Relaxed structures from a DFT study of the aqueous cleavage of the Si-N bond of Si(CH3)(NH2)2-NHSiH3 (a cluster model of SiCN) by HF2⁻; 3 further explicit waters

They can include metastable forms and fragments. Learned potentials proposed many of the starting structures.

The reactants' complex (1 C, 2 F, 18 H, 3 N, 3 O and 2 Si atoms, charge -1, singlet), relaxed in B3LYP-D4 in a continuum of water:
29
pbc="F F F"
C 1.278 2.456 0.469
Si 0.428 0.848 0.791
N 0.263 0.33 2.425
N 1.527 -0.402 0.04
N -1.091 0.754 0.027
Si -2.549 -0.098 0.405
F 0.531 -2.875 0.039
F 1.366 0.023 -2.575
O -0.121 -2.208 -2.45
O -0.538 1.754 -2.77
O -0.443 -2.518 2.441
H 0.724 3.283 0.941
H 1.342 2.655 -0.613
H 2.302 2.446 0.879
H 1.12 0.262 2.976
H -0.443 0.81 2.985
H 2.481 -0.392 0.418
H 1.158 -1.394 0.121
H -1.088 1.181 -0.911
H -2.8 -0.051 1.865
H -2.535 -1.525 -0.01
H -3.666 0.57 -0.31
H 1.589 -0.215 -1.003
H 0.417 -1.386 -2.557
H 0.083 -2.506 -1.528
H -1.178 1.402 -3.405
H 0.203 1.08 -2.747
H -0.259 -1.556 2.526
H -0.103 -2.725 1.529

The products' complex (1 C, 2 F, 18 H, 3 N, 3 O and 2 Si atoms, charge -1, singlet), relaxed in B3LYP-D4 in a continuum of water:
29
pbc="F F F"
C -2.336 -2.243 -2.239
Si -1.932 -1.808 -0.489
N -0.237 -1.893 -0.256
N -2.444 -0.298 0.137
N 2.534 0.832 0.764
Si 4.012 1.733 0.707
F -2.748 -2.899 0.428
F -1.045 2.06 -0.703
O 0.723 0.454 -1.739
O 0.207 2.307 1.556
O -1.25 0.225 2.71
H -3.426 -2.26 -2.393
H -1.935 -3.236 -2.503
H -1.901 -1.502 -2.927
H 0.15 -1.668 0.661
H 0.274 -2.675 -0.666
H -1.992 0.558 -0.225
H -3.449 -0.147 0.227
H 2.529 -0.018 1.33
H 5.16 1.032 0.064
H 3.754 2.977 -0.058
H 4.41 2.065 2.098
H 2.072 0.637 -0.134
H 0.059 1.11 -1.382
H 0.46 -0.387 -1.305
H -0.289 2.258 0.687
H 1.061 1.848 1.362
H -0.702 0.985 2.402
H -1.722 -0.044 1.885

An intermediate (1 C, 2 F, 18 H, 3 N, 3 O and 2 Si atoms, charge -1, singlet), relaxed in B3LYP-D4 in a continuum of water:
29
pbc="F F F"
C 0.717 2.924 0.104
Si 0.035 1.237 0.584
N 1.144 0.397 -0.911
N 0.923 0.213 1.702
N -1.392 0.638 -0.22
Si -3 0.722 0.38
F -0.959 1.826 1.895
F 0.705 -2.421 -1.152
O -1.313 -1.576 -2.568
O -0.244 -2.375 1.344
O 3.127 -2.509 -0.148
H 1.817 2.935 0.178
H 0.325 3.732 0.74
H 0.461 3.16 -0.942
H 2.146 0.56 -0.786
H 0.901 0.803 -1.819
H 1.877 -0.063 1.476
H 0.876 0.482 2.683
H -1.291 0.071 -1.062
H -3.875 0.052 -0.624
H -3.509 2.11 0.547
H -3.221 0.023 1.676
H 1.01 -0.627 -0.997
H -2.114 -1.936 -2.159
H 0.05 -2.481 0.407
H -0.562 -1.942 -2.026
H 0.103 -1.474 1.566
H 2.212 -2.495 -0.536
H 3.051 -1.99 0.666

An intermediate (1 C, 2 F, 18 H, 3 N, 3 O and 2 Si atoms, charge -1, singlet), relaxed in B3LYP-D4 in a continuum of water:
29
pbc="F F F"
C -0.645 2.82 0.005
Si -0.982 1.029 -0.419
N 0.866 0.789 -1.093
N -1.57 0.408 -1.901
N -0.486 -0.124 0.966
Si -1.492 -0.165 2.452
F -2.59 1.03 0.243
F 2.007 0.495 1.499
O -0.426 -2.711 -0.178
O 1.441 -1.891 -1.682
O 3.19 -1.563 0.326
H -0.081 3.327 -0.794
H -0.028 2.873 0.919
H -1.57 3.383 0.194
H 1.543 0.974 -0.338
H 1.07 1.435 -1.86
H -2.561 0.265 -2.068
H -0.992 0.114 -2.681
H 0.527 0.091 1.243
H -0.688 -0.901 3.457
H -2.745 -0.9 2.198
H -1.723 1.213 2.923
H 1.073 -0.182 -1.435
H -0.041 -3.354 0.434
H 0.342 -2.454 -0.832
H -0.451 -1.101 0.572
H 1.652 -2.383 -2.487
H 2.774 -0.794 0.794
H 2.588 -1.725 -0.457

An intermediate (1 C, 2 F, 18 H, 3 N, 3 O and 2 Si atoms, charge -1, singlet), relaxed in B3LYP-D4 in a continuum of water:
29
pbc="F F F"
C -1.019 0.219 2.155
Si 0.433 1.152 1.411
N 1.811 0.192 0.91
N 0.25 2.816 0.957
N -0.428 0.671 -0.529
Si 0.192 1.443 -2.005
F -0.481 -2.154 -0.892
F 1.195 1.558 2.898
O 1.136 -2.568 1.179
O -3.024 -1.948 -0.377
O 1.599 -1.868 -2.437
H -0.945 0.167 3.252
H -1.968 0.721 1.903
H -1.081 -0.81 1.768
H 2.674 0.394 1.413
H 2.029 0.085 -0.078
H 0.41 3.519 1.674
H -0.457 3.135 0.301
H -0.397 -0.365 -0.611
H -0.352 2.817 -2.061
H 1.668 1.467 -1.951
H -0.249 0.693 -3.205
H -1.425 0.886 -0.422
H 0.492 -2.535 0.431
H 1.437 -1.625 1.216
H -3.492 -2.385 -1.103
H -2.058 -2.052 -0.596
H 1.269 -1.631 -3.315
H 0.782 -1.994 -1.884
